Relaxed surfaces of BaNaSn (Pnma)

Miller indices refer to the conventional cell with roughly a = 8.7 Å, b = 5.2 Å, c = 9.5 Å. A slab's termination, or an adsorbate's site, needn't be the most stable one. Unless it was free, the lattice is the bulk crystal's, which may come from another functional.

A (001) slab (32 Ba, 32 Na and 32 Sn atoms, net moment 2 μB), relaxed in r2SCAN+rVV10 with the first 56 atoms held:
96
Lattice="10.5746 0 0 0.0335 16.9937 0 0 0 35.0761" pbc="T T F"
Na 3.979 7.19 12.286
Na 9.266 7.19 12.286
Na 3.995 15.687 12.286
Na 9.283 15.687 12.286
Sn 3.973 1.949 12.719
Sn 9.26 1.949 12.719
Sn 3.99 10.446 12.719
Sn 9.277 10.446 12.719
Ba 1.332 4.397 13.523
Ba 6.62 4.397 13.523
Ba 1.349 12.893 13.523
Ba 6.637 12.893 13.523
Ba 1.324 0.148 14.577
Ba 6.611 0.148 14.577
Ba 1.341 8.645 14.577
Ba 6.628 8.645 14.577
Sn 3.982 6.198 15.381
Sn 9.269 6.198 15.381
Sn 3.998 14.695 15.381
Sn 9.286 14.695 15.381
Na 3.97 2.942 15.815
Na 9.258 2.942 15.815
Na 3.987 11.439 15.815
Na 9.274 11.439 15.815
Na 1.334 5.555 17.105
Na 6.621 5.555 17.105
Na 1.35 14.052 17.105
Na 6.638 14.052 17.105
Sn 1.322 2.299 17.538
Sn 6.61 2.299 17.538
Sn 1.339 10.796 17.538
Sn 6.626 10.796 17.538
Ba 3.98 8.349 18.342
Ba 9.267 8.349 18.342
Ba 3.997 16.846 18.342
Ba 9.284 16.846 18.342
Ba 3.972 4.1 19.396
Ba 9.259 4.1 19.396
Ba 3.988 12.597 19.396
Ba 9.276 12.597 19.396
Sn 1.331 6.547 20.2
Sn 6.618 6.547 20.2
Sn 1.348 15.044 20.2
Sn 6.635 15.044 20.2
Na 1.325 1.307 20.634
Na 6.613 1.307 20.634
Na 1.342 9.804 20.634
Na 6.629 9.804 20.634
Na 3.979 7.19 21.924
Na 9.266 7.19 21.924
Na 3.995 15.687 21.924
Na 9.283 15.687 21.924
Sn 3.973 1.949 22.357
Sn 9.26 1.949 22.357
Sn 3.99 10.446 22.357
Sn 9.277 10.446 22.357
Sn 6.63 3.161 8.524
Sn 6.647 11.658 8.524
Ba 4.235 8.451 8.989
Ba 9.024 8.453 8.984
Ba 4.252 16.948 8.989
Ba 9.04 16.95 8.984
Ba 3.656 4.194 9.889
Ba 9.596 4.195 9.892
Ba 3.673 12.691 9.889
Ba 9.612 12.692 9.892
Sn 6.625 5.974 10.013
Sn 6.642 14.471 10.013
Sn 1.339 6.78 10.324
Sn 1.356 15.277 10.324
Na 1.329 1.179 11.235
Na 6.615 1.653 11.219
Na 1.346 9.676 11.235
Na 6.632 10.15 11.219
Ba 1.358 4.317 22.856
Ba 1.374 12.814 22.856
Ba 6.611 4.351 23.013
Ba 6.628 12.848 23.013
Ba 1.345 8.423 23.95
Ba 1.362 16.92 23.95
Ba 6.582 0.024 23.977
Ba 6.599 8.521 23.977
Sn 9.365 6.102 24.979
Sn 9.382 14.599 24.979
Sn 3.907 6.174 25.05
Sn 3.924 14.67 25.05
Na 9.496 2.971 25.436
Na 9.513 11.468 25.436
Na 3.713 3.048 25.475
Na 3.729 11.545 25.475
Sn 1.195 5.327 26.349
Sn 1.212 13.824 26.349
Na 6.683 5.597 26.691
Na 6.7 14.094 26.691
Na 3.099 7.265 27.773
Na 3.115 15.762 27.773

A (210) slab (16 Ba, 16 Na and 16 Sn atoms, net moment 3.6 μB), relaxed in r2SCAN+rVV10 with the first 20 atoms held:
48
Lattice="9.638 0 0 0 13.5523 0 0 0 27.6702" pbc="T T F"
Ba 6.701 0.939 11.466
Ba 7.756 7.715 11.466
Na 8.993 3.906 11.986
Na 5.464 10.682 11.986
Na 0.645 0.213 12.369
Na 4.174 6.989 12.369
Ba 2.937 3.18 12.89
Ba 1.882 9.957 12.89
Sn 1.078 6.365 13.14
Sn 3.741 13.141 13.14
Sn 8.56 1.873 14.53
Sn 5.897 8.649 14.53
Ba 6.701 5.058 14.781
Ba 7.756 11.834 14.781
Na 5.464 1.249 15.301
Na 8.993 8.025 15.301
Na 0.645 4.332 15.684
Na 4.174 11.108 15.684
Ba 1.882 0.523 16.204
Ba 2.937 7.299 16.204
Ba 8.149 2.824 7.976
Ba 6.298 9.597 7.978
Sn 7.818 6.196 8.378
Sn 6.638 12.97 8.382
Na 4.801 6.408 8.54
Na 0.017 13.185 8.538
Na 4.306 2.638 8.875
Na 0.509 9.407 8.87
Ba 1.456 5.761 9.682
Ba 3.362 12.539 9.681
Sn 1.414 2.13 9.842
Sn 3.399 8.904 9.849
Sn 6.284 4.556 10.549
Sn 8.171 11.331 10.547
Sn 3.352 3.683 17.123
Sn 1.465 10.458 17.121
Sn 8.218 6.111 17.821
Sn 6.233 12.884 17.829
Ba 8.181 2.475 17.989
Ba 6.275 9.253 17.989
Na 5.328 5.607 18.801
Na 9.125 12.376 18.795
Na 4.836 1.829 19.133
Na 9.62 8.606 19.131
Sn 1.819 2.044 19.288
Sn 2.999 8.818 19.293
Ba 1.479 5.417 19.692
Ba 3.33 12.191 19.695
